Relaxed surfaces of Ta3Ga2Si4 (Fddd)

Miller indices refer to the conventional cell with roughly a = 8.4 Å, b = 14.5 Å, c = 8.9 Å. A slab's termination, or an adsorbate's site, needn't be the most stable one. Unless it was free, the lattice is the bulk crystal's, which may come from another functional.

A (131) slab (12 Ga, 24 Si and 18 Ta atoms), relaxed in r2SCAN:
54
Lattice="6.0502 0 0 -2.6745 11.6797 0 0 0 26.0866" pbc="T T F"
Ga -1.276 11.516 7.564
Si 4.491 3.615 7.793
Si 1.703 7.62 7.837
Ga 0.951 3.843 8.229
Si 4.086 7.749 8.405
Si 1.133 11.639 8.465
Ta -0.259 1.539 8.814
Ta 2.943 5.406 8.79
Ta -0.005 9.317 8.842
Ta -0.081 6.184 9.598
Ta 3.059 10.061 9.565
Ta 2.797 2.274 9.651
Si -0.92 11.604 10.084
Si 4.905 3.806 10.153
Ga 1.971 7.746 10.224
Ga 4.749 0.666 10.998
Si 1.861 4.559 10.975
Si -1.061 8.482 11.015
Si 0.695 2.318 11.237
Ga 3.885 6.186 11.241
Si 0.914 10.09 11.23
Si 3.694 3.061 12.2
Si 0.797 6.949 12.241
Ga -2.109 10.834 12.191
Ta 2.671 0.665 12.568
Ta -0.232 4.578 12.582
Ta 2.914 8.477 12.623
Ta 5.703 1.488 13.519
Ta 2.785 5.355 13.464
Ta -0.119 9.255 13.505
Si -1.147 6.884 13.846
Ga 1.758 2.999 13.895
Si 2.005 10.772 13.887
Ga 1.815 7.647 14.846
Si -1.046 11.515 14.849
Si 4.785 3.742 14.856
Ga 3.625 1.487 15.088
Si 0.71 5.35 15.072
Si 3.838 9.273 15.112
Ga 3.728 6.087 15.862
Si 0.794 10.027 15.934
Si 0.57 2.229 16.003
Ta 2.902 11.558 16.436
Ta 2.64 3.771 16.522
Ta -0.27 7.649 16.488
Ta -0.346 4.515 17.245
Ta 2.583 0.614 17.273
Ta 2.756 8.427 17.297
Si 4.567 2.194 17.622
Si 1.614 6.084 17.681
Ga -1.301 9.99 17.858
Si 3.997 6.213 18.249
Si 1.208 10.218 18.293
Ga 0.926 2.316 18.522

A (331) slab (20 Ga, 40 Si and 30 Ta atoms), relaxed in r2SCAN:
90
Lattice="8.4719 0 0 2.0769 13.5782 0 0 0 24.9751" pbc="T T F"
Ga 5.616 3.047 7.273
Ga 0.799 0.647 7.435
Si 3.742 7.587 7.542
Ga 7.138 12.034 7.464
Si 9.933 12.085 7.543
Si 2.901 3.023 7.554
Si 9.257 7.676 7.603
Ta 8.411 3.031 7.743
Ta 6.523 7.663 7.706
Ta 4.245 12.1 7.814
Si 3.748 0.665 7.93
Ga 1.509 5.163 7.913
Ta 6.531 0.717 8.133
Si 6.997 5.145 8.096
Si 4.969 9.647 8.053
Si 8.039 9.72 8.077
Ta 4.317 5.165 8.207
Ta 2.309 9.701 8.217
Si 1.6 2.401 9.739
Ta 4.388 2.384 9.835
Ta 2.252 6.88 9.794
Si 7.988 6.921 9.76
Ga 5.905 11.435 9.825
Ga 5.045 6.932 9.942
Ta 8.672 11.443 9.923
Si 7.127 2.396 9.974
Si 2.913 11.421 10.015
Ga 8.04 0.029 10.278
Ta 4.453 13.53 10.317
Si 5.833 4.52 10.356
Ta 8.637 4.485 10.391
Ta 6.528 8.997 10.409
Si 3.723 9.058 10.368
Si 7.224 13.553 10.449
Si 2.928 4.44 10.47
Ga 9.334 8.982 10.509
Ga 2.963 1.708 12.198
Si 5.85 1.74 12.16
Ta 8.631 1.747 12.151
Si 9.343 6.237 12.245
Ga 3.728 6.256 12.169
Ta 6.558 6.275 12.203
Ta 4.395 10.782 12.223
Si 10.087 10.795 12.199
Si 7.17 10.783 12.276
Si 1.617 3.859 12.73
Si 5.866 12.891 12.7
Ta 4.401 3.822 12.772
Ga 7.231 3.841 12.806
Ta 2.329 8.35 12.824
Si 5.11 8.357 12.815
Ga 7.996 8.388 12.778
Si 2.95 12.88 12.777
Ta 8.642 12.893 12.753
Ga 1.625 1.114 14.466
Si 8.032 5.656 14.505
Si 5.813 10.122 14.527
Si 7.237 1.039 14.607
Ta 4.431 1.1 14.566
Ta 2.323 5.611 14.584
Si 5.127 5.576 14.619
Ga 2.919 10.067 14.697
Ta 8.583 10.144 14.658
Ga 5.915 3.164 15.033
Si 3.832 7.701 15.001
Si 10.124 12.253 14.96
Ta 6.572 7.712 15.14
Ta 4.365 12.232 15.052
Si 2.971 3.176 15.215
Ta 8.708 3.216 15.181
Si 9.359 7.695 15.236
Ga 7.131 12.24 15.15
Ta 0.178 0.395 16.759
Ta 6.642 4.932 16.768
Ta 4.428 9.379 16.842
Si 2.92 0.377 16.898
Si 5.99 0.449 16.922
Si 3.962 4.951 16.879
Si 7.211 9.432 17.045
Ga 0.978 4.934 17.062
Ta 2.548 7.065 17.232
Ta 8.791 11.574 17.161
Ta 4.436 2.434 17.269
Si 1.703 2.421 17.372
Si 7.217 2.509 17.434
Si 8.059 7.074 17.421
Si 3.104 11.59 17.432
Ga 1.689 9.449 17.54
Ga 5.899 11.641 17.511
Ga 5.343 7.049 17.702

A (001) slab (12 Ga, 24 Si and 18 Ta atoms), relaxed in r2SCAN:
54
Lattice="8.3894 0 0 -4.1947 7.3606 0 0 0 25.8153" pbc="T T F"
Ga 2.873 0.22 7.247
Ga 1.322 7.141 7.247
Si 1.253 2.384 7.425
Si -1.285 2.461 7.395
Si 5.48 4.899 7.395
Si 2.941 4.977 7.425
Ta 4.268 2.514 7.533
Ta -0.073 4.847 7.533
Ta 0 0 7.67
Ta 6.267 1.172 9.511
Ta -2.072 6.188 9.511
Si 3.424 1.23 9.624
Ta 2.097 3.68 9.61
Si 0.77 6.13 9.624
Si 0.776 1.277 9.668
Ga -0.755 3.638 9.672
Ga 4.949 3.723 9.672
Si 3.419 6.083 9.668
Ta 4.195 0 11.846
Ga 7.046 0.042 11.782
Si 5.533 2.41 11.818
Si 2.871 2.459 11.802
Si 1.323 4.902 11.802
Si -1.338 4.95 11.818
Ga -2.851 7.319 11.782
Ta 0.019 2.482 11.869
Ta 4.176 4.879 11.869
Ta 2.079 1.199 13.947
Ta 2.116 6.162 13.947
Si 7.615 1.222 14.013
Si 4.954 1.27 13.997
Ga 3.441 3.639 14.033
Ta -2.097 3.68 13.969
Ga 0.754 3.722 14.033
Si -3.421 6.139 14.013
Si -0.759 6.091 13.997
Ga 2.852 0.042 16.143
Si 1.321 2.403 16.147
Si 2.873 4.957 16.147
Ga 1.343 7.318 16.143
Ta 0 0 16.205
Si -1.327 2.45 16.192
Si 5.522 4.91 16.192
Ta 4.22 2.508 16.304
Ta -0.025 4.852 16.304
Ta 2.097 3.68 18.146
Ta 6.219 1.167 18.282
Ta -2.024 6.194 18.282
Si 3.382 1.219 18.42
Si 0.844 1.297 18.391
Si 0.812 6.142 18.42
Si 3.351 6.064 18.391
Ga -0.776 3.461 18.569
Ga 4.97 3.9 18.569

A (110) slab (12 Ga, 24 Si and 18 Ta atoms), relaxed in r2SCAN:
54
Lattice="8.4719 0 0 0 8.72 0 0 0 24.7472" pbc="T T F"
Ga 5.031 2.024 7.412
Ga 0.795 4.516 7.412
Si 7.93 2.229 7.501
Si 3.694 4.311 7.501
Ta 2.167 2.246 7.706
Ta 6.403 4.294 7.706
Si 7.157 6.613 8.624
Si 2.921 8.646 8.624
Si 1.664 6.55 8.681
Si 5.9 8.71 8.681
Ta 0.22 0.045 8.808
Ta 4.456 6.495 8.808
Ga 3.781 2.151 9.897
Ta 6.588 2.207 9.895
Ta 2.352 4.333 9.895
Ga 8.017 4.389 9.897
Si 0.86 2.184 10.047
Si 5.096 4.356 10.047
Si 1.667 0.013 11.054
Si 5.903 6.527 11.054
Ta 0.183 6.566 11.137
Ta 4.419 8.694 11.137
Ga 7.213 0.011 11.201
Ga 2.978 6.529 11.201
Si 8.011 2.186 12.342
Si 3.775 4.354 12.342
Ta 2.323 2.181 12.374
Si 5.108 2.186 12.405
Si 0.872 4.354 12.405
Ta 6.559 4.359 12.374
Ga 5.905 0.011 13.546
Ga 1.669 6.529 13.546
Ta 4.464 6.566 13.61
Ta 0.228 8.694 13.61
Si 2.98 0.013 13.693
Si 7.216 6.527 13.693
Si 3.787 2.184 14.7
Si 8.023 4.356 14.7
Ga 0.866 2.151 14.85
Ta 6.53 2.207 14.852
Ta 2.294 4.333 14.852
Ga 5.102 4.389 14.85
Ta 4.426 0.045 15.939
Ta 0.19 6.495 15.939
Si 2.982 6.55 16.066
Si 5.962 6.613 16.123
Si 1.726 8.646 16.123
Si 7.218 8.71 16.066
Ta 2.48 2.246 17.041
Ta 6.716 4.294 17.041
Si 5.189 2.229 17.246
Si 0.953 4.311 17.246
Ga 8.088 2.024 17.336
Ga 3.852 4.516 17.336

A (031) slab (20 Ga, 40 Si and 30 Ta atoms), relaxed in r2SCAN:
90
Lattice="8.3894 0 0 0 15.0088 0 0 0 23.4973" pbc="T T F"
Ga 4.555 0.468 7.376
Si 2.648 2.276 7.404
Ga 2.829 7.218 7.395
Ga 5.932 7.972 7.376
Si 7.839 9.78 7.404
Ga 7.657 14.722 7.395
Si 5.83 2.625 7.48
Si 7.825 4.75 7.504
Si 4.676 4.829 7.483
Si 4.657 10.13 7.48
Si 2.661 12.254 7.504
Si 5.811 12.333 7.483
Ta 0.039 2.223 7.57
Ta 2.042 4.723 7.558
Ta 0.119 7.251 7.633
Ta 2.058 9.727 7.57
Ta 0.056 12.227 7.558
Ta 1.979 14.755 7.633
Ta 6.266 6 9.384
Ta 4.22 13.505 9.384
Si 0.729 0.91 9.642
Si 3.335 0.937 9.643
Ta 6.243 0.944 9.573
Ga 1.339 3.413 9.646
Ta 4.206 3.374 9.63
Si 3.458 5.925 9.557
Si 1.369 8.415 9.642
Ta 4.244 8.448 9.573
Si 7.152 8.441 9.643
Ga 0.759 10.918 9.646
Ta 6.281 10.879 9.63
Si 7.029 13.429 9.557
Ga 7.033 3.48 9.66
Si 0.817 5.921 9.661
Ga 3.453 10.985 9.66
Si 1.28 13.425 9.661
Ta 2.081 2.115 11.735
Si 2.917 4.625 11.717
Si 5.54 4.631 11.682
Ta 2.128 7.125 11.749
Ga 4.935 7.125 11.749
Ga 7.607 7.125 11.749
Ta 0.016 9.62 11.735
Si 4.946 12.135 11.682
Si 7.57 12.129 11.717
Ga 2.88 14.629 11.749
Ga 5.551 14.629 11.749
Ta 8.358 14.629 11.749
Si 4.946 2.114 11.815
Si 7.57 2.12 11.78
Ta 0.016 4.629 11.763
Si 2.917 9.624 11.78
Si 5.54 9.618 11.815
Ta 2.081 12.134 11.763
Si 1.28 0.824 13.837
Ga 3.453 3.265 13.837
Si 0.817 8.328 13.837
Ga 7.033 10.769 13.837
Si 7.029 0.82 13.94
Ga 0.759 3.331 13.851
Ta 6.281 3.37 13.867
Si 1.369 5.835 13.855
Ta 4.244 5.801 13.924
Si 7.152 5.808 13.855
Si 3.458 8.325 13.94
Ga 1.339 10.836 13.851
Ta 4.206 10.875 13.867
Si 0.729 13.339 13.855
Si 3.335 13.312 13.855
Ta 6.243 13.305 13.924
Ta 4.22 0.744 14.113
Ta 6.266 8.249 14.113
Ta 0.056 2.022 15.939
Ta 2.058 4.522 15.927
Ta 0.119 6.998 15.864
Ta 2.042 9.526 15.939
Ta 0.039 12.026 15.927
Ta 1.979 14.502 15.864
Si 5.811 1.916 16.014
Si 2.661 1.995 15.993
Si 4.657 4.12 16.017
Si 4.676 9.42 16.014
Si 7.825 9.499 15.993
Si 5.83 11.624 16.017
Si 7.839 4.469 16.093
Ga 5.932 6.277 16.121
Ga 2.829 7.031 16.102
Si 2.648 11.973 16.093
Ga 4.555 13.781 16.121
Ga 7.657 14.536 16.102
